Relaxed crystal structures

Ti6Al2N (I4/mmm), relaxed in r2SCAN:
{"group": "I4/mmm", "cell": {"a": 5.845, "c": 7.949}, "sites": [["Ti", "4e", 0, 0, 0.2642], ["Ti", "8h", 0.2516, 0.2516, 0], ["Al", "4d", 0, 0.5, 0.25], ["N", "2a", 0, 0, 0]]}

Ti2MoN3 (R-3m), relaxed in r2SCAN:
{"group": "R-3m", "cell": {"a": 2.958, "c": 45.916}, "sites": [["N", "3a", 0, 0, 0], ["Mo", "6c", 0, 0, 0.3028], ["N", "6c", 0, 0, 0.0578], ["Ti", "6c", 0, 0, 0.4212], ["N", "6c", 0, 0, 0.2205], ["Ti", "6c", 0, 0, 0.1392], ["N", "3b", 0, 0, 0.5]]}

MoN (P63/mmc), relaxed in r2SCAN:
{"group": "P6_3/mmc", "cell": {"a": 2.901, "c": 5.514}, "sites": [["N", "2a", 0, 0, 0], ["Mo", "2c", "1/3", "2/3", 0.25]]}

Ti3TaN4 (R-3m), relaxed in r2SCAN:
{"group": "R-3m", "cell": {"a": 3.014, "c": 59.662}, "sites": [["N", "3a", 0, 0, 0], ["Ta", "6c", 0, 0, 0.3107], ["N", "6c", 0, 0, 0.3778], ["Ti", "6c", 0, 0, 0.0647], ["N", "6c", 0, 0, 0.2482], ["Ti", "6c", 0, 0, 0.439], ["N", "6c", 0, 0, 0.1259], ["Ti", "6c", 0, 0, 0.1871], ["N", "3b", 0, 0, 0.5]]}

Ti7Nb2N9 (Fm-3m), relaxed in r2SCAN:
{"group": "Fm-3m", "cell": {"a": 12.83}, "sites": [["N", "4a", 0, 0, 0], ["Nb", "24e", 0.1686, 0, 0], ["N", "24e", 0.3365, 0, 0], ["N", "48h", 0, 0.17, 0.17], ["N", "32f", 0.3333, 0.3333, 0.3333], ["Ti", "32f", 0.167, 0.167, 0.167], ["Ti", "48i", 0.5, 0.167, 0.167], ["Ti", "4b", 0.5, 0.5, 0.5]]}

Sc6Ti20IrN27 (Fm-3m), relaxed in r2SCAN:
{"group": "Fm-3m", "cell": {"a": 12.872}, "sites": [["N", "4a", 0, 0, 0], ["Sc", "24e", 0.1685, 0, 0], ["N", "24e", 0.3353, 0, 0], ["N", "48h", 0, 0.1707, 0.1707], ["N", "32f", 0.3346, 0.3346, 0.3346], ["Ti", "32f", 0.17, 0.17, 0.17], ["Ti", "48i", 0.5, 0.1676, 0.1676], ["Ir", "4b", 0.5, 0.5, 0.5]]}

Ti26IrN27 (Fm-3m), no spin, relaxed in r2SCAN:
{"group": "Fm-3m", "cell": {"a": 12.714}, "sites": [["N", "4a", 0, 0, 0], ["Ti", "24e", 0.1629, 0, 0], ["N", "24e", 0.3327, 0, 0], ["N", "48h", 0, 0.1663, 0.1663], ["N", "32f", 0.334, 0.334, 0.334], ["Ti", "32f", 0.168, 0.168, 0.168], ["Ti", "48i", 0.5, 0.168, 0.168], ["Ir", "4b", 0.5, 0.5, 0.5]]}

Sc2Ti6WN9 (R3m), relaxed in r2SCAN:
{"group": "R3m", "cell": {"a": 9.095, "c": 22.399}, "sites": [["W", "9b", 0.1008, -0.1008, 0.0547], ["Sc", "18c", 0.333, 0.0003, 0.5], ["Ti", "9b", -0.1154, 0.1154, 0.9434], ["Ti", "3a", 0, 0, 0.1644], ["Ti", "3a", 0, 0, 0.8324], ["Ti", "3a", 0, 0, 0.5059], ["Ti", "9b", -0.2214, 0.2214, 0.054], ["Ti", "9b", 0.2235, -0.2235, 0.9469], ["Ti", "9b", -0.1091, 0.1091, 0.6123], ["Ti", "9b", 0.1096, -0.1096, 0.3866], ["N", "3a", 0, 0, -0.0088], ["N", "3a", 0, 0, 0.3335], ["N", "3a", 0, 0, 0.6674], ["N", "9b", 0.1104, -0.1104, 0.5577], ["N", "9b", -0.1107, 0.1107, 0.4406], ["N", "9b", -0.2244, 0.2244, 0.5584], ["N", "9b", 0.2245, -0.2245, 0.4418], ["N", "9b", -0.1125, 0.1125, 0.1117], ["N", "9b", 0.109, -0.109, 0.8907], ["N", "18c", 0.3319, -0.0004, 0.0002]]}

Hf2Ti6WN9 (R3m), relaxed in r2SCAN:
{"group": "R3m", "cell": {"a": 9.162, "c": 22.463}, "sites": [["W", "9b", 0.1008, -0.1008, 0.0554], ["Hf", "18c", 0.332, -0.0016, 0.5005], ["Ti", "9b", -0.1134, 0.1134, 0.9434], ["Ti", "3a", 0, 0, 0.162], ["Ti", "3a", 0, 0, 0.834], ["Ti", "3a", 0, 0, 0.504], ["Ti", "9b", -0.2245, 0.2245, 0.0535], ["Ti", "9b", 0.2246, -0.2246, 0.9474], ["Ti", "9b", -0.108, 0.108, 0.613], ["Ti", "9b", 0.1084, -0.1084, 0.3855], ["N", "3a", 0, 0, -0.0075], ["N", "3a", 0, 0, 0.3331], ["N", "3a", 0, 0, 0.6673], ["N", "9b", 0.1102, -0.1102, 0.558], ["N", "9b", -0.1116, 0.1116, 0.4412], ["N", "9b", -0.2237, 0.2237, 0.5576], ["N", "9b", 0.2229, -0.2229, 0.4417], ["N", "9b", -0.1147, 0.1147, 0.1108], ["N", "9b", 0.111, -0.111, 0.8913], ["N", "18c", 0.3307, -0.0003, 0.0006]]}

Hf2Ti7N9 (P-31m), no spin, relaxed in r2SCAN:
{"group": "P-31m", "cell": {"a": 5.285, "c": 7.441}, "sites": [["Hf", "2c", "1/3", "2/3", 0], ["Ti", "1a", 0, 0, 0], ["Ti", "6k", 0.3279, 0, 0.3399], ["N", "1b", 0, 0, 0.5], ["N", "2d", "1/3", "2/3", 0.5], ["N", "6k", 0.3301, 0, 0.826]]}

Sc2Ti6WN9 (P1), relaxed in r2SCAN:
{"group": "P1", "cell": {"a": 9.096, "b": 9.136, "c": 9.104, "alpha": 59.98, "beta": 59.9, "gamma": 60.02}, "sites": [["W", "1a", 0.1469, 0.1667, 0.8484], ["W", "1a", 0.8468, 0.165, 0.1507], ["W", "1a", 0.1876, 0.8199, 0.8216], ["Sc", "1a", 0.167, 0.4998, 0.8323], ["Sc", "1a", 0.1659, 0.8339, 0.4973], ["Sc", "1a", 0.5005, 0.1666, 0.833], ["Sc", "1a", 0.4985, 0.8338, 0.1661], ["Sc", "1a", 0.8338, 0.1663, 0.4996], ["Sc", "1a", 0.8333, 0.5006, 0.1667], ["Ti", "1a", 0.1664, 0.1681, 0.1665], ["Ti", "1a", 0.4993, 0.508, 0.5042], ["Ti", "1a", 0.8334, 0.8335, 0.8327], ["Ti", "1a", 0.1695, 0.1686, 0.5014], ["Ti", "1a", 0.1683, 0.5015, 0.1694], ["Ti", "1a", 0.5002, 0.1697, 0.1703], ["Ti", "1a", 0.1585, 0.8387, 0.1633], ["Ti", "1a", 0.1695, 0.4962, 0.4953], ["Ti", "1a", 0.4984, 0.1656, 0.4968], ["Ti", "1a", 0.4982, 0.4952, 0.1669], ["Ti", "1a", 0.4999, 0.5051, 0.8316], ["Ti", "1a", 0.4967, 0.8322, 0.5059], ["Ti", "1a", 0.8353, 0.5011, 0.5022], ["Ti", "1a", 0.8376, 0.1666, 0.8425], ["Ti", "1a", 0.8293, 0.8318, 0.1743], ["Ti", "1a", 0.4983, 0.8309, 0.8309], ["Ti", "1a", 0.8318, 0.4983, 0.8326], ["Ti", "1a", 0.8309, 0.8295, 0.5002], ["N", "1a", 1.0028, 0.9814, -0.0012], ["N", "1a", 0.0013, -0.0021, 0.328], ["N", "1a", 0.0013, -0.0002, 0.6729], ["N", "1a", -0.0008, 0.3389, -0.0005], ["N", "1a", 0.0066, 0.3335, 0.3345], ["N", "1a", -0.0022, 0.3365, 0.6645], ["N", "1a", 0.0007, 0.6727, 0], ["N", "1a", 0.0005, 0.6663, 0.3338], ["N", "1a", -0.0069, 0.6666, 0.6657], ["N", "1a", 0.3264, -0.0009, 0.0012], ["N", "1a", 0.3329, 0.0076, 0.3337], ["N", "1a", 0.3332, 0.0054, 0.667], ["N", "1a", 0.3342, 0.3335, 0.0063], ["N", "1a", 0.3331, 0.3328, 0.3337], ["N", "1a", 0.3315, 0.3299, 0.6614], ["N", "1a", 0.3361, 0.6638, 0.0047], ["N", "1a", 0.3329, 0.6589, 0.3319], ["N", "1a", 0.3421, 0.6606, 0.6602], ["N", "1a", 0.6732, -0.0001, 0.0006], ["N", "1a", 0.6682, 0.0002, 0.3323], ["N", "1a", 0.6669, -0.0072, 0.6674], ["N", "1a", 0.6639, 0.3364, -0.0027], ["N", "1a", 0.6605, 0.3318, 0.3323], ["N", "1a", 0.6691, 0.3375, 0.6683], ["N", "1a", 0.6665, 0.6678, -0.0078], ["N", "1a", 0.6685, 0.668, 0.3378], ["N", "1a", 0.6666, 0.6667, 0.6672]]}

Sc7Ti22TaW3N33 (Cm), relaxed in r2SCAN:
{"group": "Cm", "cell": {"a": 15.855, "b": 9.09, "c": 9.112, "beta": 93.43}, "sites": [["W", "2a", 0.0451, 0, 0.2075], ["W", "4b", 0.0882, 0.1496, 0.9589], ["Ta", "2a", 0.949, 0, 0.7615], ["Sc", "4b", 0.7732, 0.3313, 0.862], ["Sc", "4b", 0.2259, 0.3352, 0.1366], ["Sc", "4b", 0.6803, 0.3324, 0.4095], ["Sc", "2a", 0.3199, 0, 0.5896], ["Ti", "2a", 0.2353, 0, 0.1364], ["Ti", "2a", 0.4109, 0, 0.0494], ["Ti", "2a", 0.5867, 0, 0.9504], ["Ti", "2a", 0.7742, 0, 0.8559], ["Ti", "2a", 0.1326, 0, 0.6924], ["Ti", "2a", 0.5006, 0, 0.5009], ["Ti", "2a", 0.6788, 0, 0.415], ["Ti", "2a", 0.8667, 0, 0.3236], ["Ti", "4b", 0.0417, 0.3355, 0.2261], ["Ti", "4b", 0.4067, 0.3241, 0.0511], ["Ti", "4b", 0.9577, 0.3316, 0.7756], ["Ti", "4b", 0.1351, 0.3403, 0.6805], ["Ti", "4b", 0.3164, 0.338, 0.5882], ["Ti", "4b", 0.498, 0.331, 0.4961], ["Ti", "4b", 0.8666, 0.3343, 0.3185], ["N", "2a", 0.9866, 0, 0.9913], ["N", "2a", 0.1851, 0, 0.912], ["N", "2a", 0.3695, 0, 0.8211], ["N", "2a", 0.5438, 0, 0.7266], ["N", "2a", 0.7259, 0, 0.6357], ["N", "2a", 0.9087, 0, 0.5407], ["N", "2a", 0.0852, 0, 0.449], ["N", "2a", 0.2759, 0, 0.3586], ["N", "2a", 0.4546, 0, 0.2754], ["N", "2a", 0.6314, 0, 0.1842], ["N", "2a", 0.8207, 0, 0.0882], ["N", "4b", 0.0006, 0.3309, 0.0007], ["N", "4b", 0.1758, 0.3334, 0.9059], ["N", "4b", 0.3643, 0.3338, 0.8182], ["N", "4b", 0.5455, 0.3326, 0.7245], ["N", "4b", 0.7243, 0.3299, 0.6367], ["N", "4b", 0.9101, 0.3289, 0.5458], ["N", "4b", 0.0878, 0.335, 0.454], ["N", "4b", 0.2748, 0.3364, 0.366], ["N", "4b", 0.4548, 0.3337, 0.2715], ["N", "4b", 0.6364, 0.3354, 0.1798], ["N", "4b", 0.821, 0.3342, 0.0948]]}

Sc7Ti22TaW3N33 (P1), relaxed in r2SCAN:
{"group": "P1", "cell": {"a": 9.078, "b": 9.076, "c": 8.569, "alpha": 76.32, "beta": 76.49, "gamma": 86.88}, "sites": [["W", "1a", -0.0039, -0.0031, 0.2336], ["W", "1a", 0.0538, 0.216, 0.9304], ["W", "1a", 0.2146, 0.9442, 0.96], ["Ta", "1a", 0.7755, 0.0516, 0.0479], ["Sc", "1a", 0.0571, 0.236, 0.4276], ["Sc", "1a", 0.1181, 0.4716, 0.1029], ["Sc", "1a", 0.2292, 0.9397, 0.4587], ["Sc", "1a", 0.3565, 0.4143, 0.8052], ["Sc", "1a", 0.4761, 0.88, 0.1678], ["Sc", "1a", 0.53, 0.1149, 0.8373], ["Sc", "1a", 0.8805, 0.5303, 0.8954], ["Ti", "1a", -0.0019, -0.0008, 0.7602], ["Ti", "1a", 0.1191, 0.4755, 0.5986], ["Ti", "1a", 0.1809, 0.7068, 0.2741], ["Ti", "1a", 0.1744, 0.7158, 0.7826], ["Ti", "1a", 0.2906, 0.1744, 0.1314], ["Ti", "1a", 0.2882, 0.173, 0.6387], ["Ti", "1a", 0.3604, 0.4123, 0.3089], ["Ti", "1a", 0.4217, 0.6505, 0.4844], ["Ti", "1a", 0.4169, 0.651, 0.9797], ["Ti", "1a", 0.4817, 0.8798, 0.6503], ["Ti", "1a", 0.5321, 0.1122, 0.3415], ["Ti", "1a", 0.5874, 0.3527, 0.0229], ["Ti", "1a", 0.5857, 0.3471, 0.5091], ["Ti", "1a", 0.6479, 0.5943, 0.1965], ["Ti", "1a", 0.6502, 0.595, 0.6798], ["Ti", "1a", 0.7164, 0.8233, 0.866], ["Ti", "1a", 0.7633, 0.0497, 0.5425], ["Ti", "1a", 0.817, 0.299, 0.227], ["Ti", "1a", 0.824, 0.2949, 0.7156], ["Ti", "1a", 0.8739, 0.5397, 0.3975], ["Ti", "1a", 0.9394, 0.7685, 0.0797], ["Ti", "1a", 0.9317, 0.7642, 0.5664], ["N", "1a", -0.0097, -0.0036, 0.4986], ["N", "1a", 0.0545, 0.2324, 0.1753], ["N", "1a", 0.0579, 0.2358, 0.6765], ["N", "1a", 0.119, 0.4763, 0.3561], ["N", "1a", 0.1173, 0.4684, 0.8462], ["N", "1a", 0.1774, 0.7065, 0.0305], ["N", "1a", 0.1749, 0.7009, 0.5296], ["N", "1a", 0.2331, 0.9408, 0.2045], ["N", "1a", 0.2368, 0.9411, 0.707], ["N", "1a", 0.2997, 0.1785, 0.3795], ["N", "1a", 0.2917, 0.1748, 0.8843], ["N", "1a", 0.3587, 0.4097, 0.0613], ["N", "1a", 0.3517, 0.4123, 0.5548], ["N", "1a", 0.4124, 0.6436, 0.2359], ["N", "1a", 0.4133, 0.6527, 0.7332], ["N", "1a", 0.4661, 0.8831, 0.4194], ["N", "1a", 0.4666, 0.8771, 0.9088], ["N", "1a", 0.5329, 0.1217, 0.0917], ["N", "1a", 0.529, 0.1159, 0.5842], ["N", "1a", 0.5882, 0.353, 0.2652], ["N", "1a", 0.5959, 0.3557, 0.7617], ["N", "1a", 0.6453, 0.5805, 0.4425], ["N", "1a", 0.6429, 0.5912, 0.9416], ["N", "1a", 0.7096, 0.8195, 0.1092], ["N", "1a", 0.7059, 0.8235, 0.6236], ["N", "1a", 0.7655, 0.0646, 0.2942], ["N", "1a", 0.7672, 0.0567, 0.7909], ["N", "1a", 0.8182, 0.2958, 0.4709], ["N", "1a", 0.8209, 0.2915, 0.9732], ["N", "1a", 0.8773, 0.533, 0.1523], ["N", "1a", 0.8832, 0.5293, 0.6415], ["N", "1a", 0.9466, 0.7626, 0.3229], ["N", "1a", 0.9424, 0.7678, 0.8187]]}

Ti7Nb2N9 (R-3m), relaxed in r2SCAN:
{"group": "R-3m", "cell": {"a": 2.99, "c": 67.948}, "sites": [["N", "3a", 0, 0, 0], ["Nb", "6c", 0, 0, 0.3127], ["N", "6c", 0, 0, 0.0404], ["Ti", "6c", 0, 0, 0.3926], ["N", "6c", 0, 0, 0.2569], ["Ti", "6c", 0, 0, 0.0945], ["N", "6c", 0, 0, 0.4461], ["Ti", "6c", 0, 0, 0.2026], ["N", "6c", 0, 0, 0.1486], ["Ti", "3b", 0, 0, 0.5]]}
